Relaxed structures from a DFT study of H at the Σ5 (310)[001] symmetric tilt grain boundary in fcc Rh

They can include metastable forms and reference structures, such as a clean host or a free molecule. Learned potentials proposed many of the starting structures, and made any amorphous part.

A periodic cell (HRh152), relaxed in r2SCAN with the first 24 atoms held:
153
Lattice="7.6012 6.0093 0 -7.6012 6.0093 0 0 0 23.541" pbc="T T T"
Rh -1.9 2.79 0.584
Rh 1.9 2.79 0.584
Rh -1.9 8.799 0.584
Rh 1.9 8.799 0.584
Rh 0 0.885 0.99
Rh -3.801 6.894 0.99
Rh 0 6.894 0.99
Rh 3.801 6.894 0.99
Rh -5.701 5.105 1.767
Rh -1.9 5.105 1.767
Rh 1.9 5.105 1.767
Rh 5.701 5.105 1.767
Rh -1.9 2.1 21.774
Rh 1.9 2.1 21.774
Rh -1.9 8.109 21.774
Rh 1.9 8.109 21.774
Rh -3.8 3.89 22.551
Rh 0 3.889 22.551
Rh 3.8 3.89 22.551
Rh 0 9.899 22.551
Rh -5.701 5.795 22.957
Rh -1.9 5.795 22.957
Rh 1.9 5.794 22.957
Rh 5.701 5.795 22.957
Rh -3.801 3.299 2.266
Rh 0 3.3 2.265
Rh 3.8 3.3 2.264
Rh 0 9.309 2.265
Rh -1.899 1.504 2.852
Rh 1.901 1.504 2.851
Rh -1.899 7.513 2.851
Rh 1.901 7.514 2.852
Rh -3.802 5.698 3.48
Rh -0.001 5.699 3.48
Rh 3.8 5.7 3.48
Rh -0.001 11.708 3.481
Rh -1.901 3.895 4.109
Rh 1.9 3.895 4.106
Rh -1.901 9.904 4.108
Rh 1.9 9.904 4.109
Rh -0.001 2.1 4.684
Rh -3.8 8.11 4.678
Rh 0 8.109 4.684
Rh 3.801 8.108 4.684
Rh -5.702 6.319 5.259
Rh -1.901 6.319 5.26
Rh 1.899 6.318 5.26
Rh 5.7 6.319 5.261
Rh -3.803 4.508 5.883
Rh -0.002 4.51 5.882
Rh 3.798 4.51 5.881
Rh -0.002 10.518 5.882
Rh -1.903 2.7 6.505
Rh 1.897 2.702 6.5
Rh -1.905 8.709 6.501
Rh 1.897 8.709 6.506
Rh -0.004 0.909 7.079
Rh -3.807 6.922 7.072
Rh -0.003 6.918 7.08
Rh 3.796 6.918 7.082
Rh -5.703 5.123 7.657
Rh -1.905 5.124 7.656
Rh 1.898 5.123 7.657
Rh 5.696 5.123 7.656
Rh -3.801 3.314 8.286
Rh -0.001 3.319 8.282
Rh 3.797 3.32 8.284
Rh -0.007 9.329 8.281
Rh 1.897 1.51 8.905
Rh -1.905 7.516 8.911
Rh 1.896 7.513 8.914
Rh 5.696 7.511 8.914
Rh -3.791 5.729 9.48
Rh -0.001 5.718 9.497
Rh 3.796 5.714 9.503
Rh -0.008 11.73 9.493
Rh -1.894 3.909 10
Rh 1.896 3.911 10.004
Rh -1.902 9.921 10.001
Rh 1.877 9.906 10.002
Rh -0.007 2.127 10.767
Rh -0.009 8.126 10.771
Rh 3.806 8.11 10.777
Rh -3.793 8.152 10.776
H -4.401 4.96 11.111
Rh -1.887 6.232 11.189
Rh 1.894 6.227 11.188
Rh 5.702 6.223 11.188
Rh -5.734 6.268 11.194
Rh -1.901 3.204 12.354
Rh 1.894 3.202 12.355
Rh -1.899 9.219 12.357
Rh 1.894 9.198 12.364
Rh -3.797 5.108 12.797
Rh -0.003 5.11 12.763
Rh 3.792 5.11 12.755
Rh -0.011 11.12 12.771
Rh -1.903 6.904 13.546
Rh 1.896 6.897 13.546
Rh 5.696 6.901 13.542
Rh -5.711 6.907 13.56
Rh -0.005 2.7 14.045
Rh -3.804 8.709 14.041
Rh -0.004 8.708 14.047
Rh 3.8 8.7 14.048
Rh -1.904 4.494 14.629
Rh 1.897 4.493 14.626
Rh -1.907 10.503 14.627
Rh 1.894 10.503 14.633
Rh -0.006 0.301 15.261
Rh -3.804 6.32 15.268
Rh -0.003 6.309 15.258
Rh 3.799 6.308 15.257
Rh -1.901 2.107 15.886
Rh 1.899 2.109 15.891
Rh -1.901 8.117 15.888
Rh 1.9 8.115 15.887
Rh -3.802 3.905 16.461
Rh 0 3.903 16.463
Rh 3.799 3.903 16.461
Rh -0.003 9.913 16.462
Rh -5.705 5.695 17.039
Rh -1.904 5.695 17.038
Rh 1.897 5.694 17.037
Rh 5.697 5.694 17.038
Rh -0.003 1.496 17.661
Rh -3.803 7.509 17.668
Rh -0.002 7.505 17.659
Rh 3.799 7.505 17.659
Rh -1.902 3.307 18.282
Rh 1.899 3.306 18.284
Rh -1.901 9.316 18.283
Rh 1.899 9.316 18.281
Rh -3.803 5.098 18.859
Rh -0.002 5.098 18.859
Rh 3.798 5.098 18.858
Rh -0.003 11.107 18.859
Rh -5.705 6.893 19.435
Rh -1.903 6.893 19.434
Rh 1.897 6.894 19.432
Rh 5.697 6.894 19.433
Rh -0.002 2.691 20.062
Rh -3.803 8.7 20.062
Rh -0.001 8.699 20.061
Rh 3.799 8.699 20.061
Rh -1.9 4.506 20.69
Rh 1.9 4.507 20.691
Rh 5.7 4.506 20.69
Rh 1.9 10.515 20.69
Rh 0 0.293 21.275
Rh -3.801 6.302 21.276
Rh 0 6.302 21.275
Rh 3.8 6.303 21.276

A periodic cell (HRh152), relaxed in r2SCAN with the first 24 atoms held:
153
Lattice="7.6012 6.0093 0 -7.6012 6.0093 0 0 0 23.541" pbc="T T T"
Rh -1.9 2.79 0.584
Rh 1.9 2.79 0.584
Rh -1.9 8.799 0.584
Rh 1.9 8.799 0.584
Rh 0 0.885 0.99
Rh -3.801 6.894 0.99
Rh 0 6.894 0.99
Rh 3.801 6.894 0.99
Rh -5.701 5.105 1.767
Rh -1.9 5.105 1.767
Rh 1.9 5.105 1.767
Rh 5.701 5.105 1.767
Rh -1.9 2.1 21.774
Rh 1.9 2.1 21.774
Rh -1.9 8.109 21.774
Rh 1.9 8.109 21.774
Rh -3.8 3.89 22.551
Rh 0 3.889 22.551
Rh 3.8 3.89 22.551
Rh 0 9.899 22.551
Rh -5.701 5.795 22.957
Rh -1.9 5.795 22.957
Rh 1.9 5.794 22.957
Rh 5.701 5.795 22.957
Rh -3.801 3.297 2.266
Rh 0 3.297 2.266
Rh 3.801 3.296 2.266
Rh 0 9.306 2.265
Rh -1.899 1.501 2.852
Rh -5.7 7.51 2.852
Rh -1.898 7.51 2.851
Rh 1.901 7.51 2.851
Rh -3.802 5.694 3.48
Rh -0.001 5.693 3.481
Rh 3.801 5.694 3.481
Rh -0.001 11.704 3.481
Rh -1.902 3.889 4.108
Rh 1.901 3.889 4.108
Rh -1.901 9.898 4.108
Rh 1.899 9.898 4.108
Rh 0 2.091 4.684
Rh -3.801 8.101 4.684
Rh 0 8.102 4.683
Rh 3.801 8.101 4.684
Rh -5.701 6.31 5.261
Rh -1.902 6.311 5.259
Rh 1.901 6.311 5.259
Rh 5.7 6.31 5.261
Rh -3.803 4.499 5.882
Rh -0.002 4.501 5.879
Rh 3.8 4.499 5.882
Rh -0.002 10.509 5.882
Rh -1.904 2.687 6.506
Rh 1.898 2.688 6.506
Rh -1.901 8.698 6.502
Rh 1.895 8.698 6.502
Rh -0.004 0.896 7.085
Rh -3.805 6.908 7.082
Rh -0.004 6.908 7.079
Rh 3.797 6.908 7.082
Rh -5.705 5.11 7.658
Rh -1.906 5.112 7.651
Rh 1.899 5.112 7.651
Rh 5.699 5.11 7.658
Rh -3.806 3.303 8.28
Rh -0.003 3.303 8.256
Rh 3.8 3.303 8.28
Rh -0.003 9.311 8.284
Rh -5.703 7.491 8.917
Rh -1.905 7.497 8.915
Rh 1.895 7.498 8.915
Rh 5.693 7.49 8.917
Rh -3.8 5.7 9.498
Rh -0.003 5.721 9.498
Rh 3.792 5.7 9.499
Rh -0.003 11.704 9.5
Rh -1.927 3.901 10.008
Rh 1.919 3.901 10.007
Rh -1.907 9.901 9.997
Rh 1.9 9.901 9.997
H -0.01 3.739 10.324
Rh -0.002 2.064 10.849
Rh -3.804 8.117 10.784
Rh -0.002 8.124 10.785
Rh 3.8 8.117 10.783
Rh -5.693 6.198 11.185
Rh -1.909 6.225 11.193
Rh 1.901 6.225 11.193
Rh 5.686 6.197 11.185
Rh -1.924 3.234 12.372
Rh 1.917 3.233 12.371
Rh -1.904 9.233 12.355
Rh 1.898 9.232 12.355
Rh -3.81 5.132 12.775
Rh -0.007 5.143 12.79
Rh 3.797 5.132 12.773
Rh -0.006 11.137 12.761
Rh -5.704 6.919 13.535
Rh -1.907 6.92 13.544
Rh 1.897 6.92 13.545
Rh 5.695 6.919 13.535
Rh -0.004 2.719 14.033
Rh -3.801 8.726 14.048
Rh -0.004 8.725 14.04
Rh 3.794 8.726 14.048
Rh -1.906 4.514 14.636
Rh 1.897 4.514 14.636
Rh 5.7 4.511 14.627
Rh 1.893 10.52 14.627
Rh -0.003 0.317 15.251
Rh -3.806 6.326 15.258
Rh -0.003 6.328 15.261
Rh 3.8 6.326 15.258
Rh -1.9 2.121 15.882
Rh 1.898 2.121 15.882
Rh -1.901 8.131 15.886
Rh 1.899 8.131 15.887
Rh -3.804 3.916 16.462
Rh -0.002 3.916 16.461
Rh 3.8 3.916 16.462
Rh -0.002 9.925 16.459
Rh -5.706 5.707 17.035
Rh -1.905 5.707 17.04
Rh 1.898 5.707 17.039
Rh 5.699 5.707 17.035
Rh -0.002 1.505 17.657
Rh -3.804 7.515 17.659
Rh -0.002 7.515 17.661
Rh 3.799 7.515 17.659
Rh -1.902 3.314 18.281
Rh 1.899 3.314 18.28
Rh -1.902 9.324 18.282
Rh 1.899 9.324 18.282
Rh -3.804 5.105 18.858
Rh -0.003 5.106 18.858
Rh 3.799 5.105 18.858
Rh -0.003 11.114 18.857
Rh -5.705 6.9 19.432
Rh -1.905 6.9 19.433
Rh 1.897 6.9 19.433
Rh 5.698 6.9 19.432
Rh -0.002 2.695 20.06
Rh -3.803 8.704 20.061
Rh -0.002 8.705 20.062
Rh 3.799 8.704 20.061
Rh -5.701 4.509 20.689
Rh -1.901 4.509 20.689
Rh 1.9 4.509 20.689
Rh 5.701 4.509 20.69
Rh -0.001 0.295 21.274
Rh -3.801 6.305 21.275
Rh -0.001 6.305 21.274
Rh 3.8 6.305 21.275

A periodic cell (HRh152), relaxed in r2SCAN with the first 24 atoms held:
153
Lattice="7.6012 6.0093 0 -7.6012 6.0093 0 0 0 23.541" pbc="T T T"
Rh -1.9 2.79 0.584
Rh 1.9 2.79 0.584
Rh -1.9 8.799 0.584
Rh 1.9 8.799 0.584
Rh 0 0.885 0.99
Rh -3.801 6.894 0.99
Rh 0 6.894 0.99
Rh 3.801 6.894 0.99
Rh -5.701 5.105 1.767
Rh -1.9 5.105 1.767
Rh 1.9 5.105 1.767
Rh 5.701 5.105 1.767
Rh -1.9 2.1 21.774
Rh 1.9 2.1 21.774
Rh -1.9 8.109 21.774
Rh 1.9 8.109 21.774
Rh -3.8 3.89 22.551
Rh 0 3.889 22.551
Rh 3.8 3.89 22.551
Rh 0 9.899 22.551
Rh -5.701 5.795 22.957
Rh -1.9 5.795 22.957
Rh 1.9 5.794 22.957
Rh 5.701 5.795 22.957
Rh -3.8 3.303 2.264
Rh 0 3.302 2.266
Rh 3.801 3.302 2.265
Rh 0 9.312 2.264
Rh -1.899 1.507 2.852
Rh 1.902 1.507 2.852
Rh -1.899 7.516 2.852
Rh 1.902 7.516 2.85
Rh -3.801 5.703 3.48
Rh -0.001 5.702 3.48
Rh 3.8 5.703 3.48
Rh -0.001 11.712 3.48
Rh -1.901 3.9 4.109
Rh 1.9 3.899 4.109
Rh -1.901 9.909 4.108
Rh 1.9 9.909 4.107
Rh 0 2.105 4.684
Rh -3.8 8.114 4.684
Rh 0 8.115 4.682
Rh 3.801 8.115 4.682
Rh -5.702 6.324 5.261
Rh -1.901 6.325 5.26
Rh 1.9 6.325 5.257
Rh 5.701 6.325 5.26
Rh -3.802 4.517 5.882
Rh -0.002 4.517 5.882
Rh 3.799 4.517 5.882
Rh -0.002 10.527 5.882
Rh -1.903 2.709 6.504
Rh 1.898 2.708 6.504
Rh -1.903 8.719 6.504
Rh 1.898 8.722 6.496
Rh -0.003 0.918 7.081
Rh -3.804 6.928 7.081
Rh -0.003 6.929 7.077
Rh 3.797 6.929 7.077
Rh -5.704 5.134 7.659
Rh -1.903 5.134 7.658
Rh 1.898 5.136 7.655
Rh 5.698 5.134 7.658
Rh -3.803 3.333 8.284
Rh -0.003 3.331 8.284
Rh 3.799 3.331 8.284
Rh -0.003 9.342 8.284
Rh -1.906 1.516 8.908
Rh 1.896 1.517 8.913
Rh -1.903 7.525 8.908
Rh 1.896 7.535 8.896
Rh -3.805 5.729 9.503
Rh -0.004 5.735 9.493
Rh 3.799 5.735 9.493
Rh -0.002 11.739 9.503
Rh -1.901 3.925 10.007
Rh 1.897 3.925 9.994
Rh -1.906 9.935 10.007
Rh 1.897 9.935 10.006
Rh -0.013 2.129 10.757
Rh -3.792 8.138 10.756
Rh -0.008 8.154 10.762
Rh 3.804 8.154 10.762
Rh -5.704 6.248 11.193
Rh -1.906 6.244 11.184
Rh 5.7 6.244 11.184
Rh 1.897 6.285 11.167
Rh 1.898 3.133 12.339
Rh -1.904 3.191 12.357
Rh -1.903 9.2 12.357
Rh 1.897 9.209 12.354
H 1.89 4.961 12.545
Rh -3.807 5.1 12.751
Rh -0.031 5.104 12.753
Rh 3.818 5.103 12.753
Rh -0.008 11.11 12.751
Rh -1.904 6.889 13.548
Rh 5.694 6.889 13.548
Rh -5.706 6.87 13.564
Rh 1.895 6.913 13.561
Rh -0.005 8.701 14.046
Rh 3.798 8.7 14.045
Rh -0.008 2.672 14.053
Rh -3.8 8.682 14.053
Rh -1.901 4.482 14.624
Rh -1.909 10.492 14.624
Rh 1.896 10.485 14.629
Rh 1.896 4.479 14.65
Rh -0.006 0.286 15.261
Rh -3.801 6.295 15.261
Rh -0.008 6.305 15.266
Rh 3.802 6.305 15.266
Rh -1.903 2.098 15.889
Rh 1.899 2.095 15.888
Rh -1.9 8.108 15.889
Rh 1.899 8.109 15.891
Rh -3.803 3.895 16.463
Rh -0.003 3.893 16.46
Rh 3.799 3.893 16.46
Rh -0.002 9.904 16.463
Rh -5.704 5.685 17.039
Rh -1.904 5.685 17.039
Rh 1.897 5.688 17.038
Rh 5.698 5.685 17.039
Rh -0.003 1.488 17.661
Rh -3.802 7.497 17.662
Rh -0.002 7.498 17.663
Rh 3.799 7.498 17.663
Rh -1.902 3.3 18.283
Rh 1.899 3.298 18.282
Rh -1.902 9.309 18.283
Rh 1.899 9.31 18.286
Rh -3.803 5.092 18.859
Rh -0.002 5.091 18.859
Rh 3.797 5.091 18.859
Rh -0.003 11.101 18.859
Rh -5.705 6.888 19.434
Rh -1.903 6.888 19.434
Rh 1.897 6.887 19.434
Rh 5.697 6.889 19.434
Rh -0.002 2.686 20.061
Rh -3.802 8.695 20.061
Rh -0.001 8.695 20.062
Rh 3.798 8.695 20.062
Rh -1.901 4.503 20.69
Rh 1.9 4.503 20.69
Rh -1.901 10.512 20.69
Rh 1.9 10.513 20.692
Rh -0.001 0.29 21.275
Rh -3.801 6.3 21.275
Rh 0 6.299 21.275
Rh 3.8 6.299 21.276

A periodic cell (HRh152), relaxed in r2SCAN with the first 24 atoms held:
153
Lattice="7.6012 6.0093 0 -7.6012 6.0093 0 0 0 23.541" pbc="T T T"
Rh -1.9 2.79 0.584
Rh 1.9 2.79 0.584
Rh -1.9 8.799 0.584
Rh 1.9 8.799 0.584
Rh 0 0.885 0.99
Rh -3.801 6.894 0.99
Rh 0 6.894 0.99
Rh 3.801 6.894 0.99
Rh -5.701 5.105 1.767
Rh -1.9 5.105 1.767
Rh 1.9 5.105 1.767
Rh 5.701 5.105 1.767
Rh -1.9 2.1 21.774
Rh 1.9 2.1 21.774
Rh -1.9 8.109 21.774
Rh 1.9 8.109 21.774
Rh -3.8 3.89 22.551
Rh 0 3.889 22.551
Rh 3.8 3.89 22.551
Rh 0 9.899 22.551
Rh -5.701 5.795 22.957
Rh -1.9 5.795 22.957
Rh 1.9 5.794 22.957
Rh 5.701 5.795 22.957
Rh -3.8 3.298 2.265
Rh 0 3.298 2.265
Rh 3.801 3.298 2.265
Rh 0 9.307 2.265
Rh -1.899 1.502 2.851
Rh -5.7 7.511 2.851
Rh -1.899 7.511 2.851
Rh 1.902 7.512 2.85
Rh -3.801 5.695 3.481
Rh -0.001 5.696 3.48
Rh 3.8 5.696 3.48
Rh 0 11.705 3.481
Rh -1.901 3.891 4.108
Rh 1.899 3.89 4.106
Rh -1.9 9.9 4.107
Rh 1.9 9.9 4.109
Rh 0 2.094 4.683
Rh -3.8 8.103 4.683
Rh 0.001 8.104 4.683
Rh 3.801 8.104 4.683
Rh -5.701 6.313 5.261
Rh -1.901 6.313 5.26
Rh 1.9 6.313 5.258
Rh 5.701 6.313 5.259
Rh -3.802 4.502 5.882
Rh -0.002 4.503 5.881
Rh 3.799 4.506 5.873
Rh -0.001 10.512 5.882
Rh -1.903 2.691 6.503
Rh 1.898 2.693 6.502
Rh -1.903 8.702 6.503
Rh 1.898 8.701 6.505
Rh -0.004 0.901 7.08
Rh -3.803 6.912 7.08
Rh -0.002 6.91 7.079
Rh 3.797 6.91 7.08
Rh -5.703 5.113 7.655
Rh -1.903 5.114 7.656
Rh 1.897 5.115 7.652
Rh 5.698 5.114 7.655
Rh -3.802 3.306 8.284
Rh -0.005 3.308 8.28
Rh 3.797 3.318 8.274
Rh -0.002 9.317 8.283
Rh -5.707 7.501 8.909
Rh -1.904 7.502 8.912
Rh 1.897 7.5 8.916
Rh 5.695 7.501 8.914
Rh -3.8 5.698 9.494
Rh -0.004 5.707 9.498
Rh 3.798 5.708 9.501
Rh -0.004 11.715 9.496
Rh -1.903 3.898 10
Rh 1.892 3.905 9.983
Rh -1.902 9.911 9.996
Rh 1.898 9.905 9.997
Rh -3.793 8.116 10.748
Rh -0.007 2.109 10.77
Rh 0.001 8.118 10.778
Rh 3.797 8.119 10.785
Rh -5.707 6.198 11.178
Rh -1.901 6.212 11.188
Rh 1.894 6.211 11.187
Rh 5.702 6.217 11.186
Rh 1.868 3.259 12.348
Rh -1.899 3.213 12.355
H -4.398 7.959 12.434
Rh -1.887 9.232 12.353
Rh 1.893 9.227 12.354
Rh -3.799 5.1 12.764
Rh -0.01 5.128 12.773
Rh 3.804 5.144 12.765
Rh -0.013 11.127 12.77
Rh -5.724 6.899 13.54
Rh -1.895 6.911 13.543
Rh 1.895 6.913 13.539
Rh 5.698 6.913 13.542
Rh -0.008 2.712 14.05
Rh -0.002 8.719 14.046
Rh 3.796 8.716 14.04
Rh -3.791 8.73 14.062
Rh -1.905 4.503 14.627
Rh 1.896 4.512 14.636
Rh 5.697 4.508 14.631
Rh 1.896 10.514 14.627
Rh -0.007 0.312 15.261
Rh -3.801 6.316 15.255
Rh -0.001 6.321 15.26
Rh 3.797 6.322 15.257
Rh -1.903 2.116 15.886
Rh 1.9 2.116 15.885
Rh -1.903 8.126 15.886
Rh 1.9 8.126 15.885
Rh -3.803 3.911 16.459
Rh -0.002 3.911 16.462
Rh 3.796 3.915 16.469
Rh -0.001 9.921 16.461
Rh -5.704 5.702 17.035
Rh -1.904 5.702 17.036
Rh 1.897 5.704 17.041
Rh 5.696 5.703 17.04
Rh -0.002 1.502 17.66
Rh -3.804 7.511 17.659
Rh -0.002 7.513 17.659
Rh 3.797 7.513 17.66
Rh -1.902 3.312 18.281
Rh 1.899 3.312 18.283
Rh -1.902 9.322 18.282
Rh 1.899 9.321 18.282
Rh -3.803 5.102 18.857
Rh -0.003 5.104 18.858
Rh 3.798 5.104 18.864
Rh -0.003 11.112 18.858
Rh -5.705 6.898 19.432
Rh -1.904 6.898 19.432
Rh 1.897 6.898 19.434
Rh 5.697 6.898 19.433
Rh -0.002 2.694 20.061
Rh -3.802 8.702 20.061
Rh -0.002 8.703 20.061
Rh 3.799 8.703 20.062
Rh -5.701 4.508 20.689
Rh -1.901 4.508 20.689
Rh 1.899 4.508 20.691
Rh 5.701 4.508 20.691
Rh 0 0.295 21.275
Rh -3.801 6.304 21.274
Rh -0.001 6.304 21.276
Rh 3.8 6.304 21.276

A periodic cell (HRh151), relaxed in r2SCAN with the first 24 atoms held:
152
Lattice="7.6012 6.0093 0 -7.6012 6.0093 0 0 0 23.541" pbc="T T T"
Rh -1.9 2.79 0.584
Rh 1.9 2.79 0.584
Rh -1.9 8.799 0.584
Rh 1.9 8.799 0.584
Rh 0 0.885 0.99
Rh -3.801 6.894 0.99
Rh 0 6.894 0.99
Rh 3.801 6.894 0.99
Rh -5.701 5.105 1.767
Rh -1.9 5.105 1.767
Rh 1.9 5.105 1.767
Rh 5.701 5.105 1.767
Rh -1.9 2.1 21.774
Rh 1.9 2.1 21.774
Rh -1.9 8.109 21.774
Rh 1.9 8.109 21.774
Rh -3.8 3.89 22.551
Rh 0 3.889 22.551
Rh 3.8 3.89 22.551
Rh 0 9.899 22.551
Rh -5.701 5.795 22.957
Rh -1.9 5.795 22.957
Rh 1.9 5.794 22.957
Rh 5.701 5.795 22.957
Rh -3.8 3.29 2.274
Rh -0.001 3.288 2.276
Rh 3.801 3.295 2.271
Rh 0 9.303 2.272
Rh -5.698 7.505 2.857
Rh -1.899 7.506 2.857
Rh 1.9 7.504 2.856
Rh 5.701 7.501 2.878
Rh -3.801 5.686 3.488
Rh -0.002 5.686 3.489
Rh 3.802 5.688 3.492
Rh -0.002 11.697 3.492
Rh -1.902 3.878 4.119
Rh 1.902 3.882 4.114
Rh -1.901 9.89 4.119
Rh 1.897 9.891 4.114
Rh 0.01 2.083 4.71
Rh -3.799 8.092 4.694
Rh -0.003 8.092 4.695
Rh 3.789 8.093 4.709
Rh -5.703 6.295 5.27
Rh -1.902 6.303 5.272
Rh 1.899 6.294 5.269
Rh 5.7 6.292 5.29
Rh -3.801 4.488 5.891
Rh -0.003 4.489 5.891
Rh 3.801 4.482 5.906
Rh -0.006 10.49 5.906
Rh -1.904 2.676 6.525
Rh 1.898 2.671 6.514
Rh -1.904 8.695 6.537
Rh 1.897 8.68 6.513
Rh -0.005 0.871 7.105
Rh -3.8 6.897 7.096
Rh -0.011 6.898 7.097
Rh 3.796 6.881 7.105
Rh -5.702 5.093 7.664
Rh -1.904 5.103 7.673
Rh 1.893 5.094 7.664
Rh 5.696 5.065 7.707
Rh -3.805 3.274 8.295
Rh -0.004 3.275 8.294
Rh 3.805 3.294 8.326
Rh -0.015 9.305 8.33
Rh 5.697 7.434 8.945
Rh -5.704 7.479 8.932
Rh -1.902 7.529 8.94
Rh 1.892 7.481 8.931
Rh -3.807 5.676 9.497
Rh -0.002 5.678 9.498
Rh 3.792 5.658 9.504
Rh -0.001 11.664 9.505
Rh -1.905 3.855 9.985
Rh 1.897 3.877 10.001
Rh 1.894 9.883 10.001
H -2.04 8.657 10.483
Rh -0.03 2.047 10.831
Rh -3.804 8.087 10.806
Rh -0.006 8.082 10.802
Rh 3.828 8.057 10.832
Rh 5.697 5.999 11.142
Rh -5.692 6.202 11.184
Rh -1.903 6.161 11.175
Rh 1.88 6.207 11.185
Rh -1.891 9.405 12.149
Rh -1.904 3.275 12.347
Rh 1.887 3.248 12.352
Rh 1.904 9.258 12.352
Rh 3.76 5.159 12.745
Rh -3.813 5.152 12.767
Rh 0.001 5.152 12.769
Rh 0.03 11.169 12.752
Rh -5.699 6.947 13.527
Rh 1.893 6.947 13.528
Rh 5.698 6.948 13.461
Rh -1.902 6.977 13.486
Rh -0.008 2.739 14.025
Rh 3.802 8.748 14.025
Rh -3.767 8.765 13.968
Rh -0.036 8.765 13.976
Rh -5.703 4.536 14.617
Rh -1.903 4.549 14.617
Rh 1.897 4.536 14.617
Rh 5.698 4.542 14.585
Rh -0.008 0.339 15.227
Rh 3.805 6.348 15.227
Rh -3.792 6.361 15.23
Rh -0.012 6.361 15.231
Rh -1.902 2.139 15.853
Rh 1.914 2.149 15.856
Rh -1.902 8.156 15.853
Rh 1.888 8.158 15.858
Rh -3.801 3.936 16.445
Rh -0.001 3.936 16.445
Rh 3.806 3.937 16.432
Rh -0.008 9.946 16.433
Rh -5.702 5.728 17.016
Rh -1.903 5.728 17.023
Rh 1.897 5.727 17.016
Rh 5.698 5.728 17.013
Rh 0.003 1.524 17.635
Rh -3.8 7.534 17.642
Rh -0.004 7.534 17.642
Rh 3.794 7.533 17.636
Rh -1.901 3.327 18.265
Rh 1.902 3.33 18.265
Rh -1.901 9.339 18.265
Rh 1.896 9.34 18.266
Rh -3.804 5.118 18.845
Rh 0 5.118 18.845
Rh 3.797 5.118 18.842
Rh -0.001 11.128 18.842
Rh -5.703 6.912 19.421
Rh -1.903 6.912 19.422
Rh 1.896 6.912 19.42
Rh 5.698 6.911 19.413
Rh -0.001 2.703 20.051
Rh -3.802 8.713 20.053
Rh -0.002 8.713 20.053
Rh 3.798 8.713 20.051
Rh -5.701 4.515 20.682
Rh -1.9 4.515 20.68
Rh 1.901 4.516 20.682
Rh 5.701 4.516 20.68
Rh -0.001 0.299 21.264
Rh -3.801 6.309 21.269
Rh 0 6.309 21.268
Rh 3.801 6.309 21.264
